Relaxed crystal structures

CaB6O4N4 (Pbcn), relaxed in HSE06:
{"group": "Pbcn", "cell": {"a": 21.426, "b": 4.309, "c": 6.532}, "sites": [["Ca", "4c", 0, 0.2942, 0.25], ["B", "8d", 0.1031, 0.8358, 0.1124], ["B", "8d", 0.1632, 0.3271, 0.129], ["B", "8d", 0.2202, 0.8259, 0.1273], ["N", "8d", 0.1617, 0.6606, 0.1251], ["N", "8d", 0.2214, 0.1604, 0.1275], ["O", "8d", 0.0463, 0.7276, 0.0828], ["O", "8d", 0.1086, 0.1609, 0.1349]]}

CaB6O4N4 (C2/c), relaxed in HSE06:
{"group": "C2/c", "cell": {"a": 21.656, "b": 4.309, "c": 6.532, "beta": 98.37}, "sites": [["Ca", "4e", 0, 0.2942, 0.25], ["B", "8f", 0.1031, 0.8355, 0.1626], ["B", "8f", 0.1632, 0.3268, 0.2082], ["B", "8f", 0.2202, 0.8256, 0.2357], ["N", "8f", 0.1616, 0.6604, 0.2044], ["N", "8f", 0.2214, 0.1601, 0.2345], ["O", "8f", 0.0463, 0.7274, 0.1051], ["O", "8f", 0.1086, 0.1607, 0.1877]]}

LiB3O2N2 (P21/m), relaxed in HSE06:
{"group": "P2_1/m", "cell": {"a": 9.352, "b": 2.499, "c": 7.23, "beta": 92.87}, "sites": [["Li", "2e", 0.9591, 0.75, 0.1302], ["O", "2e", 0.0955, 0.25, 0.1352], ["B", "2e", 0.2317, 0.25, 0.1922], ["N", "2e", 0.3124, 0.75, 0.2211], ["B", "2e", 0.4629, 0.75, 0.2504], ["N", "2e", 0.5427, 0.25, 0.262], ["B", "2e", 0.6938, 0.25, 0.2648], ["O", "2e", 0.7673, 0.75, 0.2627]]}

BaB6O4N4 (C2/c), relaxed in HSE06:
{"group": "C2/c", "cell": {"a": 22.879, "b": 4.333, "c": 7.335, "beta": 101.48}, "sites": [["Ba", "4e", 0, 0.2675, 0.25], ["B", "8f", 0.1096, 0.8466, 0.1649], ["B", "8f", 0.1674, 0.3369, 0.2048], ["B", "8f", 0.2214, 0.8358, 0.2342], ["N", "8f", 0.1655, 0.67, 0.2016], ["N", "8f", 0.2228, 0.1699, 0.2339], ["O", "8f", 0.0542, 0.7419, 0.1199], ["O", "8f", 0.1155, 0.1705, 0.1804]]}

SrB6O4N4 (C2/c), relaxed in HSE06:
{"group": "C2/c", "cell": {"a": 22.233, "b": 4.318, "c": 6.839, "beta": 99.53}, "sites": [["Sr", "4e", 0, 0.2712, 0.25], ["B", "8f", 0.1063, 0.8417, 0.1662], ["B", "8f", 0.1654, 0.3326, 0.208], ["B", "8f", 0.2208, 0.8314, 0.2353], ["N", "8f", 0.1635, 0.6659, 0.2042], ["N", "8f", 0.2222, 0.1657, 0.2347], ["O", "8f", 0.05, 0.7373, 0.1161], ["O", "8f", 0.1122, 0.1664, 0.1867]]}

Be3B8O6N6 (Pmm2), relaxed in r2SCAN:
{"group": "Pmm2", "cell": {"a": 2.517, "b": 19.825, "c": 3.866}, "sites": [["Be", "1a", 0, 0, 0], ["Be", "2h", 0.5, 0.0686, 0.4943], ["B", "2g", 0, 0.138, 0.0071], ["B", "2h", 0.5, 0.234, 0.7347], ["B", "2g", 0, 0.3333, 0.5032], ["B", "2h", 0.5, 0.4354, 0.3015], ["O", "1c", 0.5, 0, 0.2564], ["O", "2g", 0, 0.0696, 0.7514], ["O", "2h", 0.5, 0.1276, 0.2068], ["O", "1d", 0.5, 0.5, 0.1834], ["N", "2g", 0, 0.2015, 0.8153], ["N", "2h", 0.5, 0.2999, 0.5759], ["N", "2g", 0, 0.4008, 0.3622]]}

BaB6O4N4 (Pmna), no spin, relaxed in HSE06:
{"group": "Pmna", "cell": {"a": 4.877, "b": 9.687, "c": 7.303}, "sites": [["Ba", "2a", 0, 0, 0], ["B", "4g", 0.25, 0.4642, 0.25], ["B", "4h", 0, 0.2407, 0.2899], ["B", "4h", 0, 0.3119, 0.7437], ["O", "4g", 0.25, 0.7604, 0.25], ["O", "4h", 0, 0.1123, 0.3527], ["N", "4g", 0.25, 0.3183, 0.25], ["N", "4h", 0, 0.4576, 0.7395]]}

BaSrB12O8N8 (C2), relaxed in HSE06:
{"group": "C2", "cell": {"a": 22.542, "b": 4.325, "c": 7.094, "beta": 100.53}, "sites": [["Sr", "2a", 0, 0.2721, 0], ["Ba", "2b", 0, 0.7338, 0.5], ["B", "4c", 0.1077, 0.8433, 0.9274], ["B", "4c", 0.1662, 0.3342, 0.9634], ["B", "4c", 0.2211, 0.833, 0.9872], ["N", "4c", 0.1644, 0.6675, 0.96], ["N", "4c", 0.2224, 0.1673, 0.9866], ["O", "4c", 0.0518, 0.7388, 0.8822], ["O", "4c", 0.1137, 0.1681, 0.9445], ["B", "4c", 0.1081, 0.1564, 0.4012], ["B", "4c", 0.1665, 0.6659, 0.4469], ["B", "4c", 0.2211, 0.167, 0.4816], ["N", "4c", 0.1645, 0.3328, 0.4438], ["N", "4c", 0.2226, 0.8329, 0.4814], ["O", "4c", 0.0522, 0.2608, 0.3526], ["O", "4c", 0.1141, 0.8325, 0.4181]]}

SrCaB12O8N8 (C2), relaxed in HSE06:
{"group": "C2", "cell": {"a": 21.96, "b": 4.313, "c": 6.683, "beta": 99.1}, "sites": [["Ca", "2a", 0, 0.294, 0], ["Sr", "2b", 0, 0.7301, 0.5], ["B", "4c", 0.1047, 0.8381, 0.9235], ["B", "4c", 0.1642, 0.3296, 0.9626], ["B", "4c", 0.2206, 0.8283, 0.9871], ["N", "4c", 0.1627, 0.6631, 0.9592], ["N", "4c", 0.2217, 0.1628, 0.9859], ["O", "4c", 0.0482, 0.7302, 0.8725], ["O", "4c", 0.1102, 0.1637, 0.9442], ["B", "4c", 0.1049, 0.1633, 0.4042], ["B", "4c", 0.1646, 0.6723, 0.4521], ["B", "4c", 0.2205, 0.1735, 0.4834], ["N", "4c", 0.1626, 0.339, 0.448], ["N", "4c", 0.2219, 0.8392, 0.4829], ["O", "4c", 0.0481, 0.2676, 0.3491], ["O", "4c", 0.1108, 0.8389, 0.4275]]}

CaEuB12O8N8 (C2), relaxed in HSE06:
{"group": "C2", "cell": {"a": 21.982, "b": 4.313, "c": 6.693, "beta": 99.14}, "sites": [["Ca", "2a", 0, 0.293, 0], ["Eu", "2b", 0, 0.7271, 0.5], ["B", "4c", 0.1048, 0.8374, 0.9231], ["B", "4c", 0.1642, 0.3288, 0.9619], ["B", "4c", 0.2206, 0.8276, 0.9868], ["N", "4c", 0.1627, 0.6623, 0.9584], ["N", "4c", 0.2217, 0.1621, 0.9857], ["O", "4c", 0.0483, 0.7293, 0.8734], ["O", "4c", 0.1103, 0.163, 0.9431], ["B", "4c", 0.1051, 0.164, 0.4038], ["B", "4c", 0.1647, 0.6731, 0.4518], ["B", "4c", 0.2205, 0.1743, 0.4834], ["N", "4c", 0.1627, 0.3398, 0.448], ["N", "4c", 0.222, 0.84, 0.4828], ["O", "4c", 0.0483, 0.2686, 0.348], ["O", "4c", 0.111, 0.8397, 0.4269]]}

SrCaB12O8N8 (Pc), relaxed in HSE06:
{"group": "Pc", "cell": {"a": 6.702, "b": 21.658, "c": 4.317, "beta": 90.23}, "sites": [["Ca", "2a", 0.0005, 0.1352, 0.2907], ["Sr", "2a", 0.5007, 0.1343, 0.7323], ["O", "2a", 0.1564, 0.0865, 0.7237], ["B", "2a", 0.1147, 0.0304, 0.824], ["O", "2a", 0.0893, 0.0223, 0.1444], ["O", "2a", 0.6768, 0.0884, 0.2669], ["B", "2a", 0.6445, 0.0311, 0.1733], ["O", "2a", 0.6207, 0.0212, 0.8545], ["O", "2a", 0.8501, 0.1826, 0.7319], ["B", "2a", 0.8693, 0.2392, 0.8398], ["O", "2a", 0.8857, 0.2447, 0.1656], ["N", "2a", 0.8741, 0.2973, 0.665], ["B", "2a", 0.8769, 0.2986, 0.3316], ["B", "2a", 0.8725, 0.3554, 0.8303], ["N", "2a", 0.8715, 0.3561, 0.1648], ["B", "2a", 0.8701, 0.4137, 0.3312], ["N", "2a", 0.8708, 0.4133, 0.6647], ["B", "2a", 0.8698, 0.471, 0.8312], ["N", "2a", 0.8694, 0.4713, 0.1647], ["O", "2a", 0.3247, 0.1829, 0.2674], ["B", "2a", 0.3515, 0.2396, 0.163], ["O", "2a", 0.3729, 0.2454, 0.8388], ["N", "2a", 0.3649, 0.2975, 0.3388], ["B", "2a", 0.3684, 0.2991, 0.672], ["B", "2a", 0.369, 0.3555, 0.1733], ["N", "2a", 0.3685, 0.3565, 0.8389], ["B", "2a", 0.3699, 0.4139, 0.6723], ["N", "2a", 0.3709, 0.4134, 0.3389], ["B", "2a", 0.371, 0.471, 0.1723], ["N", "2a", 0.3707, 0.4714, 0.8389]]}
